Relaxed structures: Pm-3m SrTiO3(100) on R-3m NaInS2(10-14)

2 cells of SrTiO3(100) on 1 of NaInS2(10-14), with [010] along [1-210]; the film is strained by +1.2% and −2.4% in the plane and +0.6% along its normal. The learned potential PET-MAD placed the film on the substrate, for up to three pairs of terminations. DFT then relaxed up to 6 Å on each side of the interface, with the rest of the substrate held and the rest of the film rigid, and the same atoms of each slab alone.

The interface (7 In, 7 Na, 30 O, 14 S, 10 Sr and 10 Ti atoms), relaxed in r2SCAN+rVV10:
78
Lattice="3.8076 0 0 0 7.9018 0 0 0 50.4" pbc="T T F"
S 1.908 6.941 6.759
Na 0.003 4.764 6.92
S 1.902 2.556 7.058
In 0.003 0.693 7.195
S 0 0.837 9.73
In 1.904 2.686 9.708
Na 1.904 6.601 9.668
S 0 4.488 9.799
S 1.904 2.686 12.367
Na 0 0.563 12.465
In 0 4.514 12.465
S 1.904 6.342 12.564
S 0 4.521 15.107
Na 1.904 2.398 15.205
In 1.904 6.348 15.205
S 0 0.275 15.304
S 1.904 6.355 17.846
In 0 0.281 17.945
Na 0 4.232 17.945
S 1.904 2.109 18.044
S 0.001 0.3 20.616
In 1.904 2.073 20.671
S 0.001 3.917 20.722
Na 1.904 6.109 20.723
In 0.002 4.025 23.288
S 1.905 2.236 23.405
S 1.906 5.759 23.502
Na 0.002 0.004 24.399
O 1.907 0.085 25.977
O 0.003 2.036 26
O 0.002 6.026 26.047
Ti 1.904 1.92 26.094
Ti 1.905 5.816 26.081
O 1.906 4.008 26.194
Sr 0.001 7.858 27.946
O 1.906 1.958 27.982
Sr 0.001 3.911 27.96
O 1.906 6.028 27.996
O 0.002 2.043 29.943
O 1.906 3.998 29.925
Ti 1.905 5.888 29.947
O 1.906 0.05 29.978
Ti 1.905 1.926 29.961
O 0.002 5.987 29.952
Sr 0.002 0.012 31.9
O 1.906 1.987 31.9
Sr 0.002 3.963 31.9
O 1.906 5.938 31.9
O 1.906 0.012 33.862
O 0.002 1.987 33.862
Ti 1.906 1.987 33.862
O 1.906 3.963 33.862
O 0.002 5.938 33.862
Ti 1.906 5.938 33.862
Sr 0.002 0.012 35.825
O 1.906 1.987 35.825
Sr 0.002 3.963 35.825
O 1.906 5.938 35.825
O 1.906 0.012 37.787
O 0.002 1.987 37.787
Ti 1.906 1.987 37.787
O 1.906 3.963 37.787
O 0.002 5.938 37.787
Ti 1.906 5.938 37.787
Sr 0.003 0.013 39.69
O 1.906 1.985 39.729
Sr 0.003 3.964 39.69
O 1.906 5.936 39.729
O 1.906 0.008 41.708
O 0.003 1.982 41.694
Ti 1.907 1.993 41.746
O 1.906 3.959 41.708
O 0.003 5.933 41.694
Ti 1.907 5.944 41.746
Sr 0.005 0.017 43.455
Sr 0.005 3.968 43.455
O 1.904 1.983 43.655
O 1.904 5.934 43.655

The strained slab of Pm-3m SrTiO3(100) alone (30 O, 10 Sr and 10 Ti atoms), relaxed in r2SCAN+rVV10:
50
Lattice="3.8076 0 0 0 7.9018 0 0 0 30.72" pbc="T T F"
O 0.004 1.917 6.522
O 0.004 5.868 6.522
Ti 1.906 2.081 6.682
O 1.908 3.895 6.667
Ti 1.906 6.032 6.682
O 1.908 7.846 6.667
Sr 0.003 0.068 8.435
Sr 0.003 4.019 8.436
O 1.907 1.963 8.533
O 1.907 5.914 8.533
O 0.003 1.938 10.495
Ti 1.907 2.057 10.51
O 1.907 3.93 10.504
O 0.003 5.889 10.495
Ti 1.907 6.008 10.51
O 1.907 7.881 10.504
Sr 0.003 0.021 12.448
O 1.906 1.997 12.448
Sr 0.003 3.973 12.448
O 1.906 5.948 12.448
O 1.906 0.021 14.41
O 0.003 1.997 14.41
Ti 1.906 1.997 14.41
O 1.906 3.973 14.41
O 0.003 5.948 14.41
Ti 1.906 5.948 14.41
Sr 0.003 0.021 16.373
O 1.906 1.997 16.373
Sr 0.003 3.973 16.373
O 1.906 5.948 16.373
O 1.906 0.021 18.335
O 0.003 1.997 18.335
Ti 1.906 1.997 18.335
O 1.906 3.973 18.335
O 0.003 5.948 18.335
Ti 1.906 5.948 18.335
Sr 0.004 0.023 20.238
Sr 0.004 3.974 20.238
O 1.906 1.995 20.277
O 1.906 5.946 20.277
O 0.003 1.991 22.241
O 0.003 5.942 22.241
O 1.907 0.017 22.256
Ti 1.908 2.002 22.294
O 1.907 3.968 22.256
Ti 1.908 5.953 22.294
Sr 0.005 0.026 24.003
Sr 0.005 3.977 24.003
O 1.905 1.992 24.203
O 1.905 5.943 24.203

The interface (7 In, 7 Na, 30 O, 14 S, 10 Sr and 10 Ti atoms), relaxed in r2SCAN+rVV10:
78
Lattice="3.8076 0 0 0 7.9018 0 0 0 50.4" pbc="T T F"
S 1.908 6.941 6.732
Na 0.003 4.764 6.892
S 1.902 2.556 7.031
In 0.003 0.693 7.168
Na 1.904 6.601 9.641
S 0 0.837 9.703
In 1.904 2.686 9.68
S 0 4.488 9.772
S 1.904 2.686 12.339
Na 0 0.563 12.438
In 0 4.514 12.438
S 1.904 6.342 12.537
S 0 4.521 15.079
Na 1.904 2.398 15.178
In 1.904 6.348 15.178
S 0 0.275 15.277
S 1.904 6.355 17.819
In 0 0.281 17.918
Na 0 4.232 17.918
S 1.904 2.109 18.017
S 3.807 0.306 20.59
In 1.903 2.135 20.638
Na 1.904 6.057 20.631
S 3.806 3.914 20.788
S 1.902 2.163 23.337
S 1.902 5.767 23.37
Na 3.806 0 23.54
In 3.806 4.013 23.519
O 3.806 3.957 25.88
O 3.806 0.027 26.017
Sr 1.904 1.998 26.191
Sr 1.904 5.963 26.203
Ti 3.807 0.035 27.896
O 1.903 3.968 27.91
Ti 3.807 3.981 27.926
O 1.903 0.021 27.996
O 3.807 2.007 27.959
O 0 5.932 27.955
O 3.807 0.022 29.925
Sr 1.903 1.979 29.939
O 3.807 3.974 29.883
Sr 1.902 5.978 29.939
O 1.903 0.025 31.855
Ti 3.806 0.025 31.855
O 3.806 2.001 31.855
O 1.903 3.976 31.855
Ti 3.806 3.976 31.855
O 3.806 5.952 31.855
O 3.806 0.025 33.818
Sr 1.903 2.001 33.818
O 3.806 3.976 33.818
Sr 1.903 5.952 33.818
O 1.903 0.025 35.78
Ti 3.806 0.025 35.78
O 3.806 2.001 35.78
O 1.903 3.976 35.78
Ti 3.806 3.976 35.78
O 3.806 5.952 35.78
O 3.806 0.025 37.742
Sr 1.903 2.001 37.742
O 3.806 3.976 37.742
Sr 1.903 5.952 37.742
O 1.905 0.1 39.695
O 0.002 2.051 39.689
Ti 3.8 3.912 39.676
O 1.905 4.051 39.695
O 0.002 6.002 39.689
Ti 3.8 7.863 39.676
O 0 0.057 41.65
Sr 1.902 1.942 41.741
O 0 4.008 41.65
Sr 1.902 5.893 41.741
O 0 2.074 43.527
Ti 0.001 3.887 43.5
O 0 6.025 43.527
Ti 0.001 7.838 43.5
O 1.903 0.1 43.675
O 1.903 4.051 43.675

The strained slab of Pm-3m SrTiO3(100) alone (30 O, 10 Sr and 10 Ti atoms), relaxed in r2SCAN+rVV10:
50
Lattice="3.8076 0 0 0 7.9018 0 0 0 30.72" pbc="T T F"
O 3.806 0.033 6.511
O 3.806 3.983 6.511
Sr 1.901 2.008 6.713
Sr 1.901 5.959 6.713
Ti 3.804 0.033 8.425
Ti 3.804 3.984 8.425
O 1.902 0.032 8.472
O 3.806 2.008 8.463
O 1.902 3.983 8.472
O 3.806 5.959 8.463
O 3.806 0.033 10.434
O 3.806 3.984 10.434
Sr 1.902 2.009 10.478
Sr 1.902 5.96 10.478
O 1.902 0.033 12.384
Ti 3.806 0.033 12.384
O 3.806 2.009 12.384
O 1.902 3.984 12.384
Ti 3.806 3.984 12.384
O 3.806 5.96 12.384
O 3.806 0.033 14.346
Sr 1.902 2.009 14.346
O 3.806 3.984 14.346
Sr 1.902 5.96 14.346
O 1.902 0.033 16.308
Ti 3.806 0.033 16.308
O 3.806 2.009 16.308
O 1.902 3.984 16.308
Ti 3.806 3.984 16.308
O 3.806 5.96 16.308
O 3.806 0.033 18.271
Sr 1.902 2.009 18.271
O 3.806 3.984 18.271
Sr 1.902 5.96 18.271
O 1.904 0.108 20.224
O 0.001 2.058 20.218
Ti 3.8 3.92 20.204
O 1.904 4.059 20.224
O 0.001 6.009 20.218
Ti 3.8 7.87 20.204
O 3.807 0.065 22.178
O 3.807 4.016 22.178
Sr 1.901 1.95 22.269
Sr 1.901 5.901 22.269
Ti 0 3.895 24.029
Ti 0 7.846 24.029
O 3.807 2.081 24.056
O 3.807 6.032 24.056
O 1.902 0.108 24.203
O 1.902 4.059 24.203
